Relaxed crystal structures

YAl (Cmcm), relaxed in r2SCAN:
{"group": "Cmcm", "cell": {"a": 4.372, "b": 11.16, "c": 4.193}, "sites": [["Y", "4c", 0, 0.1407, 0.25], ["Al", "4c", 0, 0.4286, 0.25]]}
